Relaxed structures from a DFT study of interstitial Ir in SiO2 (P3221)

They can include metastable forms, forms that only their symmetry keeps from distorting, and reference structures, such as a clean host or a free molecule. Many lattices were held, and may come from another functional. Learned potentials proposed many of the starting structures, and made any amorphous part.

A supercell with the defect (1 Ir, 96 O and 48 Si atoms, charge +1), relaxed in HSE06:
145
Lattice="-12.2981 4.2602 0 -2.4596 -12.7805 0 7.3788 4.2602 10.8321" pbc="T T T"
Si -1.188 -2.078 0.014
Si -6.13 -10.578 0.094
Si -6.019 -1.946 0.091
O -9.516 -1.876 0.521
O -11.937 -5.978 0.632
O -7.074 -6.05 0.598
O -12.013 2.432 0.603
O -4.647 -10.284 0.653
O -2.146 -6.054 0.665
O -7.058 2.497 0.705
O -4.618 -1.637 0.842
O -2.12 -10.949 1.05
O -4.624 -6.859 1.083
O -9.531 1.83 1.119
O -9.512 -6.775 1.168
O -11.974 -2.521 1.158
O -7.061 -2.463 1.209
O -2.163 -2.448 1.258
O -4.629 1.718 1.299
Si -3.554 -10.757 1.732
Si -6.063 -6.562 1.745
Si -10.966 -6.511 1.806
Si -1.121 -6.522 1.817
Si -8.563 -2.27 1.754
Si -10.985 2.009 1.772
Si -3.588 -2.191 1.943
Si -6.099 1.993 1.9
O -1.525 0.581 2.328
O -11.511 -7.889 2.434
O -11.442 0.614 2.433
O -6.614 -7.901 2.458
O -1.631 -7.895 2.479
O -9.029 -3.64 2.454
O -4.12 -3.547 2.593
O -6.649 0.636 2.584
O -8.637 -1.069 2.83
O -3.483 -9.689 2.942
O -5.943 -5.423 2.876
O -1.045 -5.376 2.948
O 1.36 -1.116 2.919
O -10.895 -5.404 2.976
O -6.013 3.129 3.048
O -3.405 -1.082 3.184
Si -7.568 -8.458 3.63
Si -2.582 -8.529 3.61
Si -5.089 -4.305 3.63
Si -9.979 -4.245 3.61
Si -0.094 -4.246 3.589
Si -7.716 -0.015 3.608
Si -2.291 0.091 3.643
Si -10.001 4.274 3.582
O -3.237 1.475 4.026
O -3.561 -7.413 4.239
O -10.92 -3.093 4.221
O -1.003 -3.071 4.213
O 1.368 1.162 4.222
O -8.503 -7.317 4.259
O -6.12 -3.241 4.27
O -8.622 1.131 4.274
O -1.211 -0.499 4.672
O -1.675 -9.135 4.795
O -4.177 -4.925 4.798
O 0.797 -4.866 4.78
O -9.065 -4.831 4.806
O -6.968 -0.808 4.811
O -9.094 3.647 4.766
Ir -4.242 -0.095 4.941
O -4.176 3.768 4.856
Si -3.635 -6.311 5.418
Si 1.294 -6.262 5.404
Si -8.555 -6.217 5.443
Si -6.333 -2.151 5.414
Si -1.047 -1.955 5.371
Si -8.582 2.27 5.416
Si 1.3 2.25 5.408
Si -3.512 2.419 5.367
O -4.849 -1.743 6.036
O -7.064 2.461 5.952
O -2.185 -6.062 6.061
O -7.088 -5.996 6.067
O -9.567 -1.767 6.091
O 2.748 2.462 6.067
O 0.311 -1.865 6.2
O -2.181 2.63 6.197
O -2.278 -2.355 6.336
O -4.623 1.54 6.282
O 0.284 -6.789 6.541
O 0.274 1.747 6.55
O -4.644 -6.816 6.567
O -7.187 -2.694 6.644
O -7.084 6.059 6.615
O 2.809 -2.439 6.669
Si -3.659 -2.213 7.119
Si -6.059 1.928 7.083
Si -6.077 -6.491 7.223
Si -1.155 -6.537 7.207
Si 3.74 1.982 7.242
Si -8.623 -2.303 7.279
Si 1.356 -2.275 7.348
Si -1.126 2.02 7.28
O -4.112 -3.616 7.745
O -6.57 0.56 7.739
O -1.636 -7.912 7.888
O 3.093 -7.898 7.933
O -1.684 0.632 7.862
O 3.258 0.584 7.879
O -4.159 4.948 7.913
O 0.915 -3.671 8.014
O -5.837 3.044 8.208
O -1.063 -5.386 8.331
O -3.578 -1.117 8.283
O -5.952 -5.358 8.359
O 3.861 -5.419 8.397
O 3.737 3.08 8.425
O 1.375 -1.117 8.475
O -0.997 3.088 8.469
Si -4.985 -4.232 8.969
Si -7.475 -0.004 8.966
Si -2.632 -0.018 8.994
Si -5.072 4.224 9.014
Si 2.213 -8.578 9.091
Si -0.137 -4.298 9.066
Si 2.353 0.01 9.087
Si -0.082 4.266 9.076
O -5.889 -3.076 9.62
O -1.101 -3.145 9.647
O 3.925 -3.093 9.6
O -3.615 1.09 9.617
O -6.09 5.253 9.738
O -1.03 5.41 9.687
O 1.29 -7.474 9.805
O 1.503 1.192 9.775
O -4.018 -4.85 10.104
O -1.718 -0.666 10.149
O -6.485 -0.573 10.1
O 3.297 -0.63 10.225
O 5.671 3.539 10.165
O -4.139 3.588 10.158
O 0.688 -4.96 10.278
O 0.855 3.685 10.253
Si -5.986 -1.95 10.767
Si -1.162 -2.028 10.808
Si 3.799 -2.038 10.816
Si -3.628 2.202 10.788
Si -1.108 6.555 10.819
